Relaxed structures: amorphous Sn69Si20Hf11 oxide

A learned potential made each cell by melting and quenching, and DFT then relaxed it at 0 K.

A cell of the glass, with its volume free (Hf4O68Si7Sn23), relaxed in r2SCAN+rVV10:
102
Lattice="10.9632 0 0 0 10.9632 0 0 0 10.9632" pbc="T T T"
Si 9.974 0.428 0.237
Sn 0.992 3.283 0.229
O 7.74 7.344 0.186
O 8.372 0.436 0.374
Sn 9.239 5.911 0.402
O 1.716 5.314 0.797
O 1.266 8.064 0.769
Sn 5.889 8.116 0.781
O 4.498 1.36 0.856
O 3.893 7.499 0.851
Si 4.239 10.698 0.932
Si 6.925 3.604 1.326
O 7.855 4.9 1.346
O 2.051 2.134 1.431
O 5.637 10 1.441
O 10.553 0.587 1.761
O 10.632 3.753 1.805
O 7.945 2.435 1.895
O 2.974 10.4 1.935
O 8.38 9.434 2.021
O 9.956 6.667 2.124
Sn 7.604 0.28 2.246
O 5.543 3.649 2.151
O 6.524 7.237 2.428
Hf 2.574 8.396 2.467
Sn 1.327 0.688 2.661
Sn 0.58 5.344 2.716
Hf 4.537 2.159 2.955
O 5.973 0.94 3.185
Sn 8.474 7.856 3.151
Sn 9.459 2.916 3.295
O 2.197 4.279 3.527
O 1.709 6.825 3.538
O 1.145 9.595 3.477
O 4.045 8.273 3.677
O 8.88 0.982 3.873
O 2.809 1.234 3.902
O 0.342 2.077 3.947
O 10.243 4.694 4.164
Sn 5.7 7.34 4.296
O 4.792 5.613 4.41
O 6.953 8.994 4.361
O 7.904 3.497 4.455
O 9.785 8.49 4.482
O 7.767 6.561 4.562
O 4.271 3.017 4.773
Si 0.173 9.277 4.8
Sn 1.969 2.774 4.94
Sn 2.895 5.712 4.881
O 10.84 10.78 5.305
Si 9.466 0.676 5.393
Sn 8.624 5.015 5.455
O 0.841 8.459 6.007
O 1.712 4.484 6.061
Sn 5.563 3.374 6.207
O 8.342 10.784 6.167
O 9.802 1.975 6.301
Sn 7.425 9.018 6.264
O 6.306 1.61 6.442
O 3.09 7.046 6.387
O 5.856 7.569 6.369
O 2.557 2.124 6.807
O 7.008 4.673 6.778
O 4.108 4.75 6.819
O 9.842 5.728 6.778
O 3.045 10.263 7.197
Sn 2.12 8.46 7.429
O 6.299 10.065 7.526
O 8.578 8.155 7.607
Si 2.412 0.758 7.705
Sn 4.695 6.531 7.676
Sn 7.339 0.899 7.971
Sn 2.45 4.198 8.027
O 0.906 0.509 8.121
O 0.429 3.441 8.247
Sn 10.278 1.738 8.297
O 5.337 3.295 8.389
O 8.332 2.767 8.532
Sn 10.469 5.242 8.52
O 1.381 5.905 8.632
O 3.839 8.162 8.551
O 9.047 0.237 8.71
O 3.572 0.952 8.827
Hf 4.716 10.079 8.771
Sn 7.057 4.262 8.871
O 6.22 6.166 8.923
Sn 7.665 7.596 9.196
O 3.698 5.598 9.281
O 8.564 5.588 9.326
O 1.422 8.392 9.317
O 5.951 0.75 9.479
O 2.696 3.195 9.833
O 6.093 8.76 9.824
Sn 4.66 2.267 9.974
O 10.163 7.378 10.159
O 10.672 1.742 10.399
O 10.517 4.591 10.44
Hf 2.533 6.684 10.465
Si 0.282 8.557 10.501
O 3.816 10.012 10.539
O 10.647 10.014 10.63
O 6.37 3.422 10.713

A cell of the glass, with its volume free (Hf3O66Si7Sn23), relaxed in r2SCAN+rVV10:
99
Lattice="10.9312 0 0 0 10.9312 0 0 0 10.9312" pbc="T T T"
Sn 0.633 7.19 0.127
O 2.647 1.521 0.278
O 3.54 3.735 0.339
O 0.844 3.495 0.385
O 8.793 10.506 0.4
O 0.178 0.255 0.598
O 9.009 2.104 0.793
O 10.005 8.481 0.77
Sn 2.156 10.55 0.831
Sn 7.161 2.977 0.853
Sn 4.981 8.825 0.875
Si 2.228 2.997 1.001
Sn 9.971 3.889 1.001
O 5.45 5.424 1.154
O 10.145 5.918 1.173
O 6.895 8.237 1.262
O 5.784 1.721 1.471
Si 10.234 10.015 1.545
Hf 7.835 6.405 1.645
O 1.753 6.861 1.718
O 8.031 4.381 1.92
O 0.918 9.526 2.124
O 3.496 9.711 2.163
O 4.324 7.434 2.451
O 2.323 2.8 2.577
Si 5.054 5.992 2.659
O 9.364 10.243 2.897
O 10.527 4.009 2.961
Hf 2.354 8.258 3.03
O 8.875 7.08 3.171
O 6.545 6.122 3.259
O 0.096 1.292 3.408
Sn 10.576 5.927 3.468
O 4.15 5.047 3.611
O 0.485 7.589 4.035
Sn 0.986 2.882 4.093
Sn 9.378 0.746 4.309
O 8.254 2.416 4.286
O 1.564 4.865 4.355
O 6.38 8.417 4.443
Si 3.041 5.418 4.734
O 2.912 7.056 4.725
O 1.963 9.547 4.771
Sn 7.636 6.942 4.889
O 4.762 0.624 5.024
O 9.378 5.592 5.113
Sn 6.031 10.075 5.363
O 7.936 10.74 5.429
O 1.954 1.781 5.544
Sn 8.655 3.791 5.648
Sn 2.969 0.081 5.728
O 10.665 3.193 5.769
Sn 1.344 7.885 5.815
O 6.956 5.255 5.862
O 4.209 9.3 6.065
O 3.446 5.02 6.244
O 8.63 8.053 6.223
O 10.146 0.553 6.286
O 0.679 6.21 6.871
O 10.908 8.873 6.907
O 5.406 3.102 7.125
O 5.143 7.087 7.089
Sn 0.53 1.915 7.213
Sn 5.398 5.088 7.227
Si 4.133 8.278 7.332
Hf 8.828 10.182 7.272
O 8.336 3.049 7.412
O 6.591 10.014 7.386
O 2.51 7.995 7.529
O 1.954 0.061 7.55
Sn 9.819 7.204 7.626
O 1.863 3.237 7.919
Sn 2.03 5.131 8.009
Sn 6.764 2.212 8.197
O 9.188 5.512 8.288
O 8.571 8.584 8.629
O 4.375 9.26 8.581
Sn 1.131 9.413 8.582
O 8.074 0.692 8.716
O 3.94 5.148 8.716
Si 5.699 10.142 8.76
O 10.374 10.455 8.803
O 5.268 0.804 8.851
O 6.567 5.263 8.867
O 10.641 2.239 9.008
O 0.092 7.653 9.2
Si 8.048 5.382 9.419
O 1.865 5.85 10.016
Sn 9.705 0.938 10.094
O 6.106 2.843 10.058
O 6.394 9.588 10.11
O 8.484 4.119 10.359
O 1.789 9.078 10.441
O 8.076 6.661 10.496
Sn 3.881 5.62 10.643
O 4.248 7.517 10.557
Sn 8.192 8.77 10.558
Sn 4.667 1.532 10.756
O 4.167 10.516 10.928

A cell of the glass, with its volume free (Hf4O66Si6Sn23), relaxed in r2SCAN+rVV10:
99
Lattice="11.0858 0 0 0 11.0858 0 0 0 11.0858" pbc="T T T"
O 4.891 4.931 0.224
Sn 4.133 10.278 0.264
O 1.808 8.994 0.855
O 8.056 10.362 0.851
O 3.467 0.877 0.985
O 10.885 6.344 1.15
Sn 1.719 1.596 1.304
Sn 6.491 4.892 1.423
Hf 9.612 0.241 1.451
O 7.607 3.2 1.512
Sn 3.421 4.667 1.657
O 3.13 6.714 1.745
O 4.881 9.467 1.851
Sn 1.302 7.551 2.11
O 1.885 3.375 2.18
O 5.074 3.578 2.283
O 0.51 0.657 2.517
O 5.827 6.444 2.48
O 8.183 5.407 2.604
O 9.245 1.733 2.748
Sn 4.46 7.842 2.759
Sn 10.06 6.003 3.018
O 10.614 8.071 3.138
O 8.059 8.124 3.325
O 9.555 10.433 3.351
O 10.342 4.067 3.464
O 0.985 6.041 3.489
Hf 8.329 3.331 3.588
O 3.395 4.802 3.748
O 2.76 8.326 3.754
Si 9.351 8.908 3.845
Hf 1.455 4.179 4.11
Hf 7.108 6.541 4.173
Sn 10.545 1.07 4.27
O 3.303 2.067 4.281
Sn 4.92 3.416 4.319
O 6.674 4.497 4.342
O 6.572 1.918 4.354
O 5.515 7.92 4.488
O 9.027 6.034 4.826
O 2.524 10.637 4.873
O 0.656 2.583 5.139
O 9.177 2.322 5.234
Si 2.657 9.066 5.213
Si 3.319 0.878 5.399
O 9.412 8.85 5.448
Si 6.414 0.895 5.631
O 4.856 0.416 5.674
O 7.1 10.478 5.676
O 10.96 0.116 5.909
O 1.345 8.374 5.88
O 1.955 4.833 6.039
O 7.22 7.158 6.216
Sn 6.046 8.871 6.176
O 4.61 3.553 6.265
O 3.857 8.897 6.351
Sn 10.389 3.165 6.652
O 10.674 5.168 6.668
Sn 10.853 9.411 6.683
O 2.692 1.33 6.812
Sn 8.98 6.26 6.832
O 6.85 1.706 6.976
Sn 2.815 3.274 7.044
O 8.41 4.039 7.133
Sn 1.187 6.447 7.316
O 10.504 7.549 7.387
Si 7.788 2.683 7.829
O 3.177 6.404 7.865
O 9.317 1.902 8.031
O 0.811 3.046 7.964
O 5.731 8.53 8.112
O 1.649 8.287 8.484
Sn 3.679 8.37 8.46
O 0.016 10.374 8.457
O 5.736 5.42 8.632
O 8.553 6.49 8.789
O 3.08 3.728 8.944
O 0.648 5.783 9.167
O 7.22 2.881 9.318
O 8.19 10.42 9.283
Sn 9.791 0.46 9.399
Sn 6.629 6.931 9.437
Sn 3.964 5.425 9.574
O 3.026 9.955 9.726
Sn 1.098 3.883 9.815
O 4.445 7.39 10.083
Sn 0.947 9.314 10.098
Sn 10.057 6.374 10.274
O 10.146 4.313 10.397
O 10.368 8.275 10.366
O 5.824 10.546 10.416
Si 7.306 9.897 10.569
O 0.992 2.127 10.665
O 7.274 8.268 10.668
Sn 8.409 3.424 10.775
O 7.687 5.417 10.937
O 9.261 1.628 10.969
O 2.36 4.963 11.011
O 10.953 10.83 11.011

A cell of the glass, with its volume free (Hf4O68Si7Sn23), relaxed in r2SCAN+rVV10:
102
Lattice="10.9036 0 0 0 10.9036 0 0 0 10.9036" pbc="T T T"
O 5.591 3.842 0.139
O 4.221 10.161 0.136
O 9.163 8.397 0.406
Sn 2.036 6.618 0.547
O 6.391 8.585 0.608
O 4.97 1.473 0.849
O 0.467 4.18 0.804
O 1.006 8.426 0.935
O 3.592 7.804 1.044
O 7.701 2.356 1.316
Si 4.68 3.04 1.306
Sn 6.14 10.512 1.273
O 3.08 3.194 1.396
Hf 1.241 2.245 1.483
O 10.237 1.535 1.57
O 9.885 6.071 1.562
O 2.129 0.478 1.69
Sn 2.936 9.621 1.758
Si 8.714 1.328 2.057
O 7.937 10.788 2.115
Sn 9.949 8.038 2.244
O 2.019 5.984 2.382
O 4.763 9.888 2.75
O 5.286 3.376 2.784
O 10.486 9.85 2.832
Sn 0.241 5.131 2.859
O 0.774 3.237 3.265
O 8.293 7.891 3.29
O 8.802 1.812 3.688
O 2.02 9.269 3.659
O 0.134 7.003 3.78
O 6.214 0.754 3.989
Si 0.547 10.043 4.097
Sn 4.932 2.298 4.337
O 4.046 7.308 4.317
O 0.729 0.757 4.388
Sn 2.075 7.284 4.437
O 9.794 4.577 4.479
Sn 10.43 2.567 4.688
Si 7.988 8.548 4.702
O 3.782 0.668 4.845
Sn 5.108 10.034 4.793
O 2 5.319 4.852
O 6.379 8.419 4.967
O 3.189 2.996 5.136
O 8.487 10.03 5.05
Sn 7.746 0.958 5.301
O 0.041 9.09 5.299
O 6.376 2.946 5.613
Si 2.99 4.488 5.771
O 4.62 4.854 5.794
Sn 2.137 1.331 5.911
O 8.679 7.615 5.904
O 6.844 5.774 6.003
Sn 5.032 7.078 6.032
Sn 9.113 5.629 6.062
O 9.332 1.728 6.188
O 0.833 2.863 6.188
O 4.395 9.04 6.369
O 6.354 0.08 6.459
Si 6.167 4.338 6.49
O 2.244 7.613 6.484
O 1.726 10.457 6.505
O 8.439 4.099 7.041
O 10.712 6.428 7.028
Sn 10.256 8.408 6.978
O 2.439 4.698 7.315
O 2.901 1.784 7.724
Hf 2.856 9.47 7.698
O 4.288 6.471 7.816
Sn 9.417 2.676 8.071
O 5.97 4.138 8.059
Hf 1.952 6.588 8.192
O 0.136 1.467 8.323
O 0.862 8.59 8.306
O 7.981 1.365 8.482
Sn 1.752 3.19 8.548
O 4.418 10.527 8.506
Sn 6.454 10.843 8.464
O 9.175 8.68 8.662
O 0.023 4.141 8.756
O 6.365 8.785 8.833
O 5.557 1.718 9.114
O 2.983 8.108 9.28
O 2.097 10.693 9.309
Sn 4.753 4.927 9.406
Si 0.739 0.628 9.575
O 3.508 3.268 9.565
O 8.55 6.059 9.663
Hf 3.76 1.123 9.782
O 8.795 3.358 9.933
O 2.867 5.644 9.911
O 0.511 6.614 9.984
O 5.751 6.531 10.135
Sn 7.642 7.741 10.068
Sn 10.729 8.693 10.094
O 1.491 1.91 10.331
Sn 7.1 2.282 10.327
Sn 4.749 8.291 10.254
O 10.572 10.645 10.323
O 7.044 0.16 10.46
Sn 9.985 5.005 10.498

A cell of the glass, with its volume free (Hf3O66Si7Sn23), relaxed in r2SCAN+rVV10:
99
Lattice="11.1369 0 0 0 11.1369 0 0 0 11.1369" pbc="T T T"
Sn 7.453 1.64 0.026
Si 6.589 5.649 0.175
O 6.575 10.865 0.262
Si 10.95 0.695 0.412
O 5.47 1.942 0.526
O 0.21 2.346 0.481
O 2.181 9.119 0.643
Hf 3.132 5.427 0.711
O 9.336 0.548 0.833
O 10.165 4.594 0.826
O 5.167 5.958 0.916
O 3.42 3.473 1.194
O 7.708 5.608 1.313
Sn 9.478 6.437 1.267
O 6.707 8.204 1.332
O 0.599 0.012 1.648
Sn 5.334 0.221 1.83
O 7.752 2.442 1.773
O 1.427 5.286 1.754
O 4.373 9.535 2.047
O 3.397 0.707 2.205
Sn 0.195 3.664 2.199
Sn 2.229 10.173 2.319
O 3.34 6.68 2.37
Sn 5.107 7.681 2.398
O 10.529 7.263 2.632
Sn 8.677 1.084 2.851
O 1.552 2.438 3.015
Sn 3.534 2.633 3.048
O 6.964 10.981 3.083
O 5.374 1.868 3.225
Sn 1.264 6.764 3.163
O 10.192 2.408 3.29
O 1.773 8.639 3.472
O 0.187 4.882 3.865
O 6.057 7.496 4.089
O 9.875 11.097 4.092
Sn 0.443 1.337 4.404
O 1.91 11.099 4.352
O 3.691 3.887 4.57
Sn 6.039 0.817 4.795
O 7.845 1.729 4.824
O 4.924 10.185 4.758
O 1.756 6.371 5.173
Sn 6.61 8.833 5.397
O 8.606 8.501 5.623
O 1.583 2.628 5.657
Sn 0.801 4.473 5.702
O 4.278 1.363 5.764
O 0.205 8.304 5.798
Sn 3.239 10.713 5.791
Sn 8.918 0.344 5.908
O 10.537 1.523 6.123
O 2.901 8.707 6.094
O 7.08 10.693 6.083
Si 1.625 7.673 6.166
Sn 3.618 3.136 6.476
O 10.197 4.972 6.513
Si 9.929 8.632 6.543
O 5.737 8.161 6.993
O 10.094 10.199 7.001
O 5.352 3.894 7.126
O 2.26 4.536 7.15
O 1.655 0.195 7.312
O 8.208 3.485 7.607
Si 9.078 4.868 7.649
O 4.216 10.431 7.6
O 7.765 5.947 7.736
O 1.938 7.162 7.686
O 9.985 7.651 7.815
Hf 4.045 8.336 7.871
Sn 10.985 0.857 8.048
O 8.884 0.969 7.951
O 4.39 6.366 8.338
O 3.506 2.15 8.458
O 0.153 2.764 8.512
Sn 5.953 5.133 8.484
Si 8.146 2.235 8.62
Hf 2.492 5.564 8.835
Sn 2.916 0.186 8.851
O 9.684 5.18 9.146
O 2.41 9.31 9.142
O 6.738 1.764 9.24
Sn 8.639 7.348 9.169
O 7.714 9.118 9.18
O 0.11 0.247 9.989
O 8.956 2.594 10.026
O 3.934 4.49 9.957
O 6.784 6.807 10.109
O 4.576 8.792 10.081
Sn 10.761 3.721 10.16
O 6.567 4.368 10.27
O 1.378 4.731 10.25
O 2.749 6.975 10.448
Sn 4.01 2.546 10.483
Si 2.934 8.607 10.518
O 3.154 0.741 10.694
Sn 6.52 8.991 10.701
O 9.569 7.593 10.869

A cell of the glass, with its volume free (Hf4O66Si6Sn23), relaxed in r2SCAN+rVV10:
99
Lattice="10.7767 0 0 0 10.7767 0 0 0 10.7767" pbc="T T T"
O 2.912 8.605 0.123
O 3.228 0.891 0.241
O 0.686 6.67 0.246
O 10.127 1.134 0.5
O 8.289 6.826 0.705
O 8.149 3.129 0.921
O 4.851 6.485 0.852
O 5.605 3.739 1.11
O 6.014 8.938 1.186
Sn 1.369 8.315 1.334
Sn 8.058 8.777 1.262
Si 1.606 3.576 1.401
O 3.128 4.161 1.437
Sn 9.985 5.901 1.426
O 0.501 4.558 2.028
O 1.29 10.265 2.16
Sn 10.434 0.714 2.378
O 1.468 2.226 2.365
O 10.474 7.638 2.386
O 3.866 9.896 2.386
O 9.196 9.903 2.439
O 2.497 7.173 2.531
Si 8.293 3.271 2.566
Sn 2.864 0.753 2.696
O 8.651 4.893 2.7
Si 5.338 9.391 2.655
O 4.522 1.828 2.933
Hf 4.806 3.908 3.039
O 9.445 2.303 3.087
O 6.848 2.887 3.119
O 7.926 7.93 3.171
O 6.452 10.476 3.229
O 5.833 5.454 3.558
O 5.288 8.277 3.818
O 3.072 4.455 4.09
Sn 7.555 6.151 4.063
Hf 9.724 8.647 4.149
Sn 2.031 6.288 4.156
Sn 6.066 1.382 4.297
O 10.512 10.737 4.398
O 2.389 1.249 4.64
O 0.71 4.841 4.652
O 9.407 6.615 4.821
O 0.88 8.103 4.82
Sn 1.765 3.071 5.008
O 5.228 3.065 5.07
Sn 6.448 9.05 5.228
O 7.987 4.407 5.264
O 7.688 1.636 5.432
O 8.362 9.612 5.403
O 5.3 10.768 5.606
O 10.548 2.694 5.701
O 6.931 7.139 5.726
Sn 9.44 0.869 5.797
Sn 9.871 4.812 5.816
O 2.813 6.834 5.94
Sn 6.429 3.888 6.428
Sn 1.531 8.486 6.665
O 4.93 5.218 6.763
O 2.42 3.617 6.871
O 5.259 8.569 6.888
O 0.108 5.625 7.223
O 10.593 9.441 7.209
O 2.752 9.834 7.446
Sn 2.976 5.577 7.499
Sn 5.961 6.81 7.482
Sn 4.766 10.424 7.547
O 6.434 2.422 7.653
O 7.51 5.428 7.686
O 8.994 0.81 7.783
O 6.636 10.724 8.209
Si 7.464 1.312 8.252
O 1.782 7.352 8.279
O 10.645 3.061 8.448
O 3.897 1.213 8.506
Hf 1.792 2.751 8.699
O 1.242 0.858 8.929
O 4.311 6.326 8.964
O 9.468 7.34 8.974
Sn 9.801 9.414 9.024
O 2.001 4.905 9.128
Sn 0.368 6.145 9.119
O 6.583 7.506 9.314
O 4.473 9.672 9.413
O 7.918 2.216 9.584
Sn 7.955 6.015 9.609
Sn 2.393 10.187 9.634
O 3.779 3.237 9.707
O 6.569 4.481 9.895
Si 4.273 1.684 10.039
Hf 9.845 2.713 10.196
O 9.625 4.903 10.249
O 0.594 9.334 10.28
O 8.369 9.703 10.314
Sn 4.826 8.018 10.423
O 5.796 1.707 10.531
O 1.115 3.137 10.702
Sn 4.406 4.878 10.651
Si 6.749 3.055 10.767
